Relaxed crystal structures

Ni(OH)2 (P-3m1), relaxed in r2SCAN:
{"group": "P-3m1", "cell": {"a": 3.127, "c": 4.532}, "sites": [["H", "2d", "1/3", "2/3", 0.5656], ["Ni", "1a", 0, 0, 0], ["O", "2d", "1/3", "2/3", 0.7781]]}

Li2ZnO2 (P-3m1), no spin, relaxed in r2SCAN:
{"group": "P-3m1", "cell": {"a": 3.116, "c": 5.106}, "sites": [["Li", "2d", "1/3", "2/3", 0.3617], ["Zn", "1a", 0, 0, 0], ["O", "2d", "1/3", "2/3", 0.7605]]}

Li2BeO2 (P-3m1), relaxed in r2SCAN:
{"group": "P-3m1", "cell": {"a": 2.861, "c": 4.915}, "sites": [["Li", "2d", "1/3", "2/3", 0.3491], ["Be", "1a", 0, 0, 0], ["O", "2d", "1/3", "2/3", 0.7921]]}
